Relaxed crystal structures

Ir (C2/m), relaxed in r2SCAN:
{"group": "C2/m", "cell": {"a": 14.02, "b": 2.696, "c": 13.1, "beta": 90.51}, "sites": [["Ir", "2a", 0, 0, 0], ["Ir", "4i", 0.1107, 0, 0.1588], ["Ir", "4i", 0.4392, 0, 0.1588], ["Ir", "4i", 0.7728, 0, 0.1647], ["Ir", "4i", 0.222, 0, 0.3315], ["Ir", "4i", 0.5538, 0, 0.3291], ["Ir", "4i", 0.8877, 0, 0.331], ["Ir", "2c", 0, 0, 0.5], ["Ir", "4i", 0.3332, 0, 0.5028]]}

Ir (Cm), no spin, relaxed in r2SCAN:
{"group": "Cm", "cell": {"a": 14.038, "b": 2.701, "c": 13.106, "beta": 96.94}, "sites": [["Ir", "2a", 0, 0, 0], ["Ir", "2a", 0.1293, 0, 0.1568], ["Ir", "2a", 0.4549, 0, 0.1563], ["Ir", "2a", 0.7904, 0, 0.1599], ["Ir", "2a", 0.0337, 0, 0.3283], ["Ir", "2a", 0.3677, 0, 0.3272], ["Ir", "2a", 0.6989, 0, 0.3274], ["Ir", "2a", 0.2749, 0, 0.4972], ["Ir", "2a", 0.609, 0, 0.4992], ["Ir", "2a", 0.9412, 0, 0.499], ["Ir", "2a", 0.1826, 0, 0.6687], ["Ir", "2a", 0.516, 0, 0.6703], ["Ir", "2a", 0.8491, 0, 0.6684], ["Ir", "2a", 0.0929, 0, 0.8419], ["Ir", "2a", 0.4215, 0, 0.842], ["Ir", "2a", 0.7546, 0, 0.8361]]}

Ir (C2/m), no spin, relaxed in r2SCAN:
{"group": "C2/m", "cell": {"a": 14.053, "b": 2.701, "c": 13.079, "beta": 95.93}, "sites": [["Ir", "2a", 0, 0, 0], ["Ir", "4i", 0.9071, 0, 0.1591], ["Ir", "4i", 0.5816, 0, 0.157], ["Ir", "4i", 0.2466, 0, 0.1618], ["Ir", "4i", 0.0384, 0, 0.3286], ["Ir", "4i", 0.3729, 0, 0.3304], ["Ir", "4i", 0.7059, 0, 0.3292], ["Ir", "2d", 0.5, 0, 0.5], ["Ir", "4i", 0.1665, 0, 0.4977]]}

Ir (C2/m), relaxed in r2SCAN:
{"group": "C2/m", "cell": {"a": 14.096, "b": 2.712, "c": 39.711, "beta": 90.18}, "sites": [["Ir", "2a", 0, 0, 0], ["Ir", "4i", 0.1097, 0, 0.0521], ["Ir", "4i", 0.4373, 0, 0.0521], ["Ir", "4i", 0.7717, 0, 0.054], ["Ir", "4i", 0.2194, 0, 0.1089], ["Ir", "4i", 0.552, 0, 0.1079], ["Ir", "4i", 0.8855, 0, 0.1088], ["Ir", "4i", 0.9971, 0, 0.1637], ["Ir", "4i", 0.3304, 0, 0.1648], ["Ir", "4i", 0.6638, 0, 0.1639], ["Ir", "4i", 0.1085, 0, 0.2203], ["Ir", "4i", 0.4422, 0, 0.2201], ["Ir", "4i", 0.7749, 0, 0.2202], ["Ir", "4i", 0.2202, 0, 0.2762], ["Ir", "4i", 0.5534, 0, 0.2761], ["Ir", "4i", 0.8869, 0, 0.2761], ["Ir", "4i", 0.9986, 0, 0.3321], ["Ir", "4i", 0.3317, 0, 0.3321], ["Ir", "4i", 0.6652, 0, 0.3323], ["Ir", "4i", 0.11, 0, 0.3881], ["Ir", "4i", 0.4435, 0, 0.388], ["Ir", "4i", 0.7768, 0, 0.3881], ["Ir", "4i", 0.2217, 0, 0.444], ["Ir", "4i", 0.555, 0, 0.444], ["Ir", "4i", 0.8883, 0, 0.444], ["Ir", "2c", 0, 0, 0.5], ["Ir", "4i", 0.3334, 0, 0.5]]}

Ir (Cm), relaxed in r2SCAN:
{"group": "Cm", "cell": {"a": 14.036, "b": 2.691, "c": 13.038, "beta": 89.67}, "sites": [["Ir", "2a", 0, 0, 0], ["Ir", "2a", 0.1243, 0, 0.1647], ["Ir", "2a", 0.4653, 0, 0.1632], ["Ir", "2a", 0.2386, 0, 0.3244], ["Ir", "2a", 0.5709, 0, 0.3303], ["Ir", "2a", 0.898, 0, 0.3258], ["Ir", "2a", 0.0139, 0, 0.4985], ["Ir", "2a", 0.3476, 0, 0.5004], ["Ir", "2a", 0.6822, 0, 0.4947], ["Ir", "2a", 0.7912, 0, 0.6684], ["Ir", "2a", 0.458, 0, 0.6705], ["Ir", "2a", 0.1247, 0, 0.6649], ["Ir", "2a", 0.8999, 0, 0.8409], ["Ir", "2a", 0.5722, 0, 0.8404], ["Ir", "2a", 0.2361, 0, 0.8344]]}

Ir (C2/m), relaxed in r2SCAN:
{"group": "C2/m", "cell": {"a": 14.095, "b": 2.711, "c": 37.527, "beta": 92.58}, "sites": [["Ir", "2a", 0, 0, 0], ["Ir", "4i", 0.1159, 0, 0.0551], ["Ir", "4i", 0.4436, 0, 0.0552], ["Ir", "4i", 0.7782, 0, 0.0572], ["Ir", "4i", 0.2324, 0, 0.1153], ["Ir", "4i", 0.5648, 0, 0.1143], ["Ir", "4i", 0.8983, 0, 0.1153], ["Ir", "4i", 0.0165, 0, 0.1734], ["Ir", "4i", 0.3499, 0, 0.1746], ["Ir", "4i", 0.6832, 0, 0.1736], ["Ir", "4i", 0.1346, 0, 0.2333], ["Ir", "4i", 0.4682, 0, 0.2331], ["Ir", "4i", 0.801, 0, 0.2333], ["Ir", "4i", 0.2529, 0, 0.2926], ["Ir", "4i", 0.5861, 0, 0.2925], ["Ir", "4i", 0.9196, 0, 0.2925], ["Ir", "4i", 0.0378, 0, 0.3518], ["Ir", "4i", 0.371, 0, 0.3517], ["Ir", "4i", 0.7045, 0, 0.3519], ["Ir", "4i", 0.156, 0, 0.4111], ["Ir", "4i", 0.4893, 0, 0.411], ["Ir", "4i", 0.8227, 0, 0.4111], ["Ir", "4i", 0.2742, 0, 0.4704], ["Ir", "4i", 0.6076, 0, 0.4704], ["Ir", "4i", 0.9409, 0, 0.4703]]}
